Relaxed structures from a DFT study of these cases, among others:
- the reaction Al* + F* + HNMe2(g) → Al(NMe2)* + HF(g) at a top Al atom (originally bonded to 5 F) on α-AlF3(11-20)
- the reaction Al(NMe2)* + 2 F* → Al vacancy + AlF2(NMe2)(g) at a top Al atom (originally bonded to 5 F) on α-AlF3(11-20)
- the reaction Al* + 3 F* → Al vacancy + AlF3(g) at a top Al atom (originally bonded to 5 F) on α-AlF3(11-20)
- the reaction Al* + 3 F* + HNMe2(g) → Al vacancy + AlF2(NMe2)(g) + HF(g) at a top Al atom (originally bonded to 5 F) on α-AlF3(11-20)
- the vacancy left by removing a top Al atom (originally bonded to 5 F) and 3 F on α-AlF3(11-20)
- the etch reaction AlF3(s) + HNMe2(g) → AlF2(NMe2)(g) + HF(g) of bulk AlF3 (R-3c)
- gaseous AlF2(NMe2)
- the reaction Al* + F* + Ga(NMe2)3(g) → Al(NMe2)* + GaF(NMe2)2(g) at a top Al atom (originally bonded to 5 F) on α-AlF3(11-20)

They can include metastable forms and reference structures, such as a clean host or a free molecule. Learned potentials proposed many of the starting structures, and made any amorphous part.

A slab (Al32C2F95H6N), relaxed in r2SCAN+rVV10 with the first 20 atoms held:
136
Lattice="11.8504 0 0 4.3882 11.694 0 0 0 30" pbc="T T F"
F 0.965 1.328 6.005
F 8.915 1.521 6.021
F 5.028 4.251 6.005
F 12.96 4.435 6.013
F 9.062 7.156 6.022
F 5.164 7.356 6.008
F 13.143 10.1 6.006
F 9.213 10.267 6
F 6.961 2.878 6.901
F 11.018 5.801 6.902
F 15.077 8.724 6.902
F 7.287 11.648 6.902
Al 1.901 1.391 7.354
Al 7.961 1.445 7.357
Al 5.964 4.315 7.354
Al 12.016 4.366 7.356
Al 10.017 7.234 7.358
Al 4.225 7.288 7.354
Al 8.283 10.21 7.353
Al 14.081 10.161 7.354
F 12.881 2.876 7.974
F 5.094 5.801 7.971
F 9.155 8.725 7.972
F 13.212 11.648 7.974
F 6.495 0.764 8.128
F 3.371 2.075 8.108
F 10.553 3.692 8.138
F 7.426 4.991 8.135
F 2.762 6.616 8.135
F 11.482 7.915 8.132
F 6.823 9.531 8.139
F 15.544 10.839 8.127
F 1.313 0.496 8.752
F 8.545 2.333 8.764
F 5.376 3.422 8.751
F 12.601 5.258 8.758
F 9.433 6.349 8.766
F 4.81 8.177 8.76
F 13.492 9.271 8.757
F 8.874 11.101 8.755
F 10.852 1.417 9.235
F 3.062 4.345 9.219
F 7.117 7.258 9.246
F 11.183 10.188 9.237
Al 3.945 2.853 9.648
Al 9.973 2.908 9.673
Al 8.008 5.772 9.672
Al 14.027 5.829 9.667
Al 6.23 8.747 9.675
Al 12.069 8.699 9.666
Al 16.127 11.62 9.661
Al 10.296 11.679 9.662
F 4.924 1.418 10.114
F 8.99 4.341 10.13
F 13.047 7.265 10.124
F 5.255 10.186 10.125
F 2.528 2.22 10.53
F 7.312 0.605 10.579
F 11.372 3.533 10.594
F 6.603 5.148 10.581
F 3.575 6.448 10.593
F 10.663 8.074 10.578
F 7.643 9.359 10.583
F 14.723 10.988 10.573
F 0.507 0.77 11.141
F 4.563 3.699 11.128
F 13.409 4.991 11.15
F 9.348 2.068 11.158
F 8.634 6.611 11.161
F 5.595 7.915 11.165
F 12.691 9.537 11.156
F 9.675 10.842 11.152
F 6.962 2.875 11.59
F 11.026 5.805 11.623
F 15.061 8.711 11.633
F 7.277 11.629 11.566
Al 1.931 1.386 12.03
Al 7.938 1.447 12.06
Al 5.967 4.296 12.057
Al 12.017 4.372 12.08
Al 10.042 7.239 12.064
Al 4.192 7.274 12.087
Al 8.268 10.218 12.056
Al 14.101 10.163 12.064
F 12.914 2.879 12.485
F 5.101 5.793 12.504
F 9.157 8.733 12.498
F 13.214 11.654 12.492
F 3.402 1.95 12.862
F 6.514 0.886 12.986
F 10.599 3.796 13.004
F 7.39 4.87 12.98
F 2.806 6.691 13.035
F 11.453 7.828 12.983
F 6.859 9.641 12.986
F 15.529 10.74 12.966
F 1.358 0.59 13.555
F 8.529 2.223 13.598
F 5.375 3.475 13.554
F 12.604 5.15 13.602
F 9.456 6.46 13.602
F 4.795 8.074 13.612
F 13.51 9.408 13.608
F 8.843 11.024 13.593
F 10.889 1.436 13.759
F 3.106 4.353 13.792
F 7.131 7.264 13.757
F 11.165 10.201 13.777
Al 3.862 2.807 14.334
Al 5.913 0.003 14.382
Al 9.983 2.896 14.386
Al 7.992 5.772 14.361
Al 12.055 8.721 14.375
Al 6.254 8.75 14.375
Al 16.137 11.637 14.358
Al 2.197 5.804 14.473
F 8.992 4.348 14.823
F 13.054 7.29 14.811
F 5.282 10.202 14.824
F 4.915 1.442 14.863
F 2.636 2.441 15.39
H 4.656 4.518 15.603
F 6.83 0.06 15.746
F 7.059 5.707 15.72
F 15.182 11.544 15.696
F 10.807 2.897 15.807
F 7.121 8.75 15.773
F 11.173 8.668 15.764
N 2.961 5.719 16.074
C 4.054 4.848 16.467
H 3.72 3.979 17.046
H 13.452 7.023 17.046
H 4.791 5.392 17.068
C 2.453 6.386 17.271
H 3.232 7.004 17.735
H 2.129 5.651 18.019

A slab (Al32C2F95H6N), relaxed in r2SCAN+rVV10 with the first 20 atoms held:
136
Lattice="11.8504 0 0 4.3882 11.694 0 0 0 30" pbc="T T F"
F 0.965 1.328 6.005
F 8.915 1.521 6.021
F 5.028 4.251 6.005
F 12.96 4.435 6.013
F 9.062 7.156 6.022
F 5.164 7.356 6.008
F 13.143 10.1 6.006
F 9.213 10.267 6
F 6.961 2.878 6.901
F 11.018 5.801 6.902
F 15.077 8.724 6.902
F 7.287 11.648 6.902
Al 1.901 1.391 7.354
Al 7.961 1.445 7.357
Al 5.964 4.315 7.354
Al 12.016 4.366 7.356
Al 10.017 7.234 7.358
Al 4.225 7.288 7.354
Al 8.283 10.21 7.353
Al 14.081 10.161 7.354
F 12.881 2.876 7.973
F 5.094 5.802 7.971
F 9.155 8.726 7.973
F 13.211 11.647 7.974
F 6.496 0.766 8.132
F 3.371 2.074 8.108
F 10.555 3.696 8.146
F 7.422 4.985 8.147
F 2.758 6.611 8.122
F 11.483 7.915 8.131
F 6.822 9.529 8.133
F 15.545 10.842 8.122
F 1.314 0.496 8.751
F 8.548 2.334 8.764
F 5.376 3.423 8.753
F 12.6 5.257 8.759
F 9.43 6.348 8.766
F 4.81 8.179 8.757
F 13.493 9.271 8.757
F 8.874 11.101 8.755
F 10.853 1.421 9.234
F 3.062 4.342 9.217
F 7.117 7.254 9.244
F 11.183 10.189 9.239
Al 3.945 2.852 9.649
Al 9.975 2.91 9.679
Al 8.007 5.77 9.68
Al 14.028 5.829 9.659
Al 6.233 8.747 9.669
Al 12.07 8.697 9.664
Al 16.126 11.621 9.657
Al 10.295 11.679 9.665
F 4.923 1.418 10.116
F 8.99 4.34 10.136
F 13.05 7.264 10.121
F 5.255 10.185 10.121
F 2.526 2.218 10.528
F 7.305 0.613 10.586
F 11.372 3.532 10.61
F 6.611 5.148 10.611
F 3.589 6.454 10.559
F 10.666 8.07 10.577
F 7.649 9.355 10.575
F 14.715 10.997 10.562
F 0.502 0.773 11.136
F 4.562 3.696 11.134
F 13.416 4.99 11.148
F 9.343 2.072 11.163
F 8.638 6.608 11.167
F 5.606 7.911 11.155
F 12.689 9.537 11.153
F 9.673 10.841 11.153
F 6.956 2.882 11.626
F 11.03 5.801 11.631
F 15.068 8.723 11.598
F 7.271 11.619 11.556
Al 1.928 1.377 12.024
Al 7.936 1.447 12.069
Al 5.951 4.3 12.084
Al 12.031 4.377 12.095
Al 10.048 7.239 12.065
Al 4.191 7.284 12.057
Al 8.265 10.212 12.053
Al 14.101 10.164 12.052
F 12.926 2.879 12.491
F 5.07 5.793 12.504
F 9.16 8.73 12.497
F 13.214 11.653 12.49
F 3.41 1.929 12.849
F 2.766 6.697 12.945
F 15.53 10.741 12.948
F 6.517 0.882 12.999
F 10.622 3.801 13.03
F 7.351 4.871 13.044
F 11.465 7.82 12.981
F 6.852 9.63 12.974
F 1.353 0.571 13.54
F 8.538 2.216 13.607
F 5.329 3.489 13.584
F 12.626 5.176 13.614
F 9.456 6.468 13.603
F 4.778 8.086 13.582
F 13.518 9.4 13.596
F 8.841 11.017 13.589
F 10.901 1.439 13.767
F 7.096 7.246 13.772
F 11.176 10.198 13.764
F 3.035 4.294 13.862
Al 3.84 2.759 14.34
Al 9.986 2.891 14.398
Al 8.012 5.791 14.392
Al 2.257 5.861 14.431
Al 6.242 8.748 14.37
Al 12.06 8.717 14.372
Al 16.129 11.627 14.35
Al 10.302 11.677 14.384
F 8.996 4.344 14.824
F 13.079 7.304 14.83
F 5.265 10.194 14.823
F 4.923 1.428 14.872
F 2.602 2.312 15.362
F 11.148 8.655 15.74
F 7.171 8.812 15.728
F 15.141 11.503 15.664
F 6.82 0.027 15.756
F 10.785 2.869 15.833
F 7.214 5.818 15.833
N 3.348 5.992 15.831
H 5.149 4.84 15.993
H 3.203 8.098 15.986
H 3.604 3.948 16.333
C 4.131 4.906 16.404
C 3.684 7.251 16.477
H 4.775 7.422 16.458
H 4.258 5.045 17.483
H 3.391 7.272 17.533

A slab (Al32C2F95H6N), relaxed in r2SCAN+rVV10 with the first 20 atoms held:
136
Lattice="11.8504 0 0 4.3882 11.694 0 0 0 30" pbc="T T F"
F 0.965 1.328 6.005
F 8.915 1.521 6.021
F 5.028 4.251 6.005
F 12.96 4.435 6.013
F 9.062 7.156 6.022
F 5.164 7.356 6.008
F 13.143 10.1 6.006
F 9.213 10.267 6
F 6.961 2.878 6.901
F 11.018 5.801 6.902
F 15.077 8.724 6.902
F 7.287 11.648 6.902
Al 1.901 1.391 7.354
Al 7.961 1.445 7.357
Al 5.964 4.315 7.354
Al 12.016 4.366 7.356
Al 10.017 7.234 7.358
Al 4.225 7.288 7.354
Al 8.283 10.21 7.353
Al 14.081 10.161 7.354
F 12.883 2.877 7.973
F 5.094 5.801 7.972
F 9.154 8.725 7.973
F 13.212 11.648 7.973
F 6.492 0.763 8.12
F 3.358 2.064 8.148
F 10.55 3.679 8.123
F 7.433 5.005 8.111
F 11.485 7.915 8.123
F 6.82 9.534 8.148
F 15.544 10.838 8.145
F 2.771 6.618 8.158
F 5.374 3.42 8.749
F 1.321 0.503 8.764
F 8.54 2.33 8.763
F 12.603 5.258 8.754
F 9.446 6.35 8.764
F 4.803 8.176 8.764
F 13.493 9.269 8.755
F 8.871 11.105 8.752
F 10.857 1.408 9.249
F 3.062 4.341 9.235
F 7.12 7.272 9.244
F 11.181 10.185 9.222
Al 3.953 2.854 9.67
Al 9.966 2.902 9.661
Al 8.018 5.782 9.65
Al 14.022 5.825 9.679
Al 6.215 8.742 9.69
Al 12.067 8.699 9.659
Al 16.145 11.627 9.686
Al 10.295 11.673 9.655
F 4.936 1.417 10.12
F 8.988 4.341 10.113
F 13.038 7.263 10.125
F 5.258 10.187 10.141
F 6.6 5.163 10.53
F 7.319 0.591 10.559
F 2.576 2.251 10.639
F 11.375 3.522 10.56
F 10.655 8.084 10.563
F 7.622 9.391 10.584
F 14.745 10.965 10.586
F 3.543 6.425 10.657
F 9.354 2.062 11.146
F 4.591 3.704 11.131
F 13.387 4.977 11.143
F 8.623 6.617 11.144
F 12.689 9.541 11.147
F 9.671 10.834 11.142
F 0.555 0.771 11.174
F 5.553 7.909 11.177
F 6.996 2.883 11.519
F 10.987 5.798 11.556
F 2.941 0.008 11.672
F 15.007 8.647 11.722
Al 7.93 1.444 12.037
Al 6.027 4.312 12.001
Al 11.968 4.373 12.041
Al 10.039 7.237 12.046
Al 1.947 1.432 12.131
Al 8.265 10.216 12.058
Al 14.093 10.159 12.066
Al 4.174 7.23 12.158
F 12.859 2.897 12.515
F 5.143 5.773 12.508
F 9.146 8.719 12.478
F 13.211 11.662 12.472
F 6.481 0.893 12.94
F 10.544 3.781 12.95
F 7.45 4.892 12.918
F 11.472 7.808 12.949
F 6.824 9.653 12.952
F 15.537 10.726 12.957
F 3.3 2.043 13.146
F 2.885 6.553 13.207
F 5.489 3.464 13.479
F 12.512 5.201 13.527
F 1.321 0.633 13.647
F 8.487 2.232 13.576
F 9.477 6.451 13.586
F 13.496 9.474 13.621
F 8.847 10.949 13.603
F 7.156 7.284 13.724
F 4.809 8.047 13.655
F 11.159 10.188 13.688
F 10.816 1.395 13.751
F 2.996 4.255 14.063
Al 8 5.781 14.339
Al 12.042 8.735 14.339
Al 10.313 11.66 14.336
Al 9.952 2.895 14.352
Al 6.28 8.759 14.362
Al 16.093 11.61 14.368
Al 4.156 2.939 14.488
Al 13.843 5.73 14.594
F 4.843 1.305 14.846
F 8.976 4.34 14.816
F 13.122 7.394 14.788
F 5.263 10.185 14.824
F 6.939 0.069 15.628
F 10.862 2.92 15.723
F 7.054 5.753 15.683
F 11.092 8.665 15.682
F 7.221 8.836 15.708
F 15.189 11.547 15.74
H 1.743 3.227 16.01
F 4.473 3.487 16.002
N 13.712 5.322 16.305
C 1.764 3.966 16.82
H 13.705 7.297 17.069
H 12.672 3.835 17.363
C 13.581 6.268 17.403
H 2.595 3.718 17.487
H 12.598 6.19 17.885
H 2.491 6.074 18.169
